Relaxed surfaces of YbNi2As2 (P4/nmm)

Miller indices refer to the conventional cell with roughly a = 4.1 Å, c = 9.4 Å. A slab's termination, or an adsorbate's site, needn't be the most stable one. Unless it was free, the lattice is the bulk crystal's, which may come from another functional.

A (112) slab with O added as an adsorbate (12 As, 12 Ni, 1 O and 6 Yb atoms), relaxed in RPBE with the first 18 atoms held:
31
Lattice="5.9093 0 0 0 11.295 0 0 0 21.5536" pbc="T T F"
As 1.605 2.544 6.599
As 4.305 2.544 6.599
Ni 0 4.218 6.579
As 0 10.033 6.615
Yb 2.955 5.391 7.113
Yb 2.955 11.009 7.159
Ni 1.285 8.238 7.423
Ni 4.624 8.238 7.423
Ni 0 0.926 7.581
As 0 6.267 7.6
Ni 2.955 2.711 8.675
As 2.955 8.567 9.021
Yb 0 3.68 9.359
As 1.472 1.01 9.527
As 4.438 1.01 9.527
Ni 1.468 6.658 9.527
Ni 4.441 6.658 9.527
Yb 0 9.635 9.695
As 2.955 4.727 9.958
Ni 2.955 10.61 10.391
As 0 6.973 11.413
Ni 0 1.125 11.475
Yb 2.955 2.279 11.914
Ni 1.468 5.116 11.861
Ni 4.442 5.116 11.861
Yb 2.955 7.848 12.093
As 0 3.331 12.376
Ni 0 9.049 12.413
As 1.577 10.759 12.446
As 4.332 10.759 12.446
O 2.955 5.843 12.845

A (112) slab with CO added as an adsorbate (12 As, 1 C, 12 Ni, 1 O and 6 Yb atoms), relaxed in RPBE with the first 18 atoms held:
32
Lattice="5.9093 0 0 0 11.295 0 0 0 21.5536" pbc="T T F"
As 1.605 2.544 6.599
As 4.305 2.544 6.599
Ni 0 4.218 6.579
As 0 10.033 6.615
Yb 2.955 5.391 7.113
Yb 2.955 11.009 7.159
Ni 1.285 8.238 7.423
Ni 4.624 8.238 7.423
Ni 0 0.926 7.581
As 0 6.267 7.6
Ni 2.955 2.711 8.675
As 2.955 8.567 9.021
Yb 0 3.68 9.359
As 1.472 1.01 9.527
As 4.438 1.01 9.527
Ni 1.468 6.658 9.527
Ni 4.441 6.658 9.527
Yb 0 9.635 9.695
As 2.955 4.74 10.033
Ni 2.955 10.594 10.318
As 0 7.073 11.415
Ni 0 1.14 11.465
Ni 1.282 5.1 11.613
Ni 4.628 5.099 11.613
Yb 2.955 2.295 11.903
Yb 2.955 7.958 11.963
As 1.519 10.747 12.327
As 4.391 10.746 12.327
As 0 3.313 12.428
Ni 0.001 8.931 12.854
C 0.007 8.422 14.555
O 0.01 8.094 15.669

A (112) slab with CO added as an adsorbate (12 As, 1 C, 12 Ni, 1 O and 6 Yb atoms), relaxed in RPBE with the first 18 atoms held:
32
Lattice="5.9093 0 0 0 11.295 0 0 0 21.5536" pbc="T T F"
As 1.605 2.544 6.599
As 4.305 2.544 6.599
Ni 0 4.218 6.579
As 0 10.033 6.615
Yb 2.955 5.391 7.113
Yb 2.955 11.009 7.159
Ni 1.285 8.238 7.423
Ni 4.624 8.238 7.423
Ni 0 0.926 7.581
As 0 6.267 7.6
Ni 2.955 2.711 8.675
As 2.955 8.567 9.021
Yb 0 3.68 9.359
As 1.472 1.01 9.527
As 4.438 1.01 9.527
Ni 1.468 6.658 9.527
Ni 4.441 6.658 9.527
Yb 0 9.635 9.695
As 2.955 4.738 9.889
Ni 2.955 10.616 10.372
Ni 0 1.176 11.477
As 0 6.984 11.476
Ni 1.622 5.165 11.84
Ni 4.287 5.165 11.84
Yb 2.955 2.337 11.915
Yb 2.955 8.035 12.007
As 0 3.426 12.316
Ni 0 9.102 12.423
As 1.58 10.814 12.434
As 4.33 10.814 12.434
C 2.955 5.557 13.149
O 2.955 5.931 14.29

A (112) slab with CO added as an adsorbate (12 As, 1 C, 12 Ni, 1 O and 6 Yb atoms), relaxed in RPBE with the first 18 atoms held:
32
Lattice="5.9093 0 0 0 11.295 0 0 0 21.5536" pbc="T T F"
As 1.605 2.544 6.599
As 4.305 2.544 6.599
Ni 0 4.218 6.579
As 0 10.033 6.615
Yb 2.955 5.391 7.113
Yb 2.955 11.009 7.159
Ni 1.285 8.238 7.423
Ni 4.624 8.238 7.423
Ni 0 0.926 7.581
As 0 6.267 7.6
Ni 2.955 2.711 8.675
As 2.955 8.567 9.021
Yb 0 3.68 9.359
As 1.472 1.01 9.527
As 4.438 1.01 9.527
Ni 1.468 6.658 9.527
Ni 4.441 6.658 9.527
Yb 0 9.635 9.695
As 2.982 4.743 10.004
Ni 2.959 10.609 10.371
As 0.012 7.05 11.426
Ni 5.88 1.097 11.475
Ni 1.249 5.068 11.546
Yb 2.955 2.317 11.893
Ni 4.451 5.168 11.982
Yb 2.984 7.947 11.959
As 0.024 3.28 12.391
Ni 0.087 9.105 12.442
As 4.333 10.733 12.439
As 1.645 10.814 12.468
C 3.693 5.53 13.537
O 3.328 5.671 14.641

A (112) slab (12 As, 12 Ni and 6 Yb atoms), relaxed in RPBE with the first 18 atoms held:
30
Lattice="5.9093 0 0 0 11.295 0 0 0 21.5536" pbc="T T F"
As 1.605 2.544 6.599
As 4.305 2.544 6.599
Ni 0 4.218 6.579
As 0 10.033 6.615
Yb 2.955 5.391 7.113
Yb 2.955 11.009 7.159
Ni 1.285 8.238 7.423
Ni 4.624 8.238 7.423
Ni 0 0.926 7.581
As 0 6.267 7.6
Ni 2.955 2.711 8.675
As 2.955 8.567 9.021
Yb 0 3.68 9.359
As 1.472 1.01 9.527
As 4.438 1.01 9.527
Ni 1.468 6.658 9.527
Ni 4.441 6.658 9.527
Yb 0 9.635 9.695
As 2.955 4.75 10.033
Ni 2.955 10.604 10.377
Ni 0 1.097 11.476
As 0 7.049 11.452
Ni 1.282 5.078 11.629
Ni 4.628 5.078 11.629
Yb 2.955 2.309 11.893
Yb 2.955 7.924 11.945
As 0 3.283 12.435
Ni 0 9.098 12.472
As 1.607 10.771 12.455
As 4.303 10.771 12.455
